Relaxed crystal structures

KSbO3 (I4132), relaxed in r2SCAN:
{"group": "I4_132", "cell": {"a": 8.419}, "sites": [["Sb", "8a", 0.125, 0.125, 0.125], ["K", "8b", 0.875, 0.875, 0.875], ["O", "24g", 0.125, 0.1123, 0.3623]]}

KAsO3 (I4132), relaxed in r2SCAN:
{"group": "I4_132", "cell": {"a": 7.875}, "sites": [["As", "8a", 0.125, 0.125, 0.125], ["K", "8b", 0.875, 0.875, 0.875], ["O", "24g", 0.125, 0.1095, 0.3595]]}

K2Si2O5 (I213), relaxed in r2SCAN:
{"group": "I2_13", "cell": {"a": 8.36}, "sites": [["K", "8a", 0.4526, 0.4526, 0.4526], ["Si", "8a", 0.1714, 0.1714, 0.1714], ["O", "8a", 0.2795, 0.2795, 0.2795], ["O", "12b", 0.1151, 0, 0.25]]}
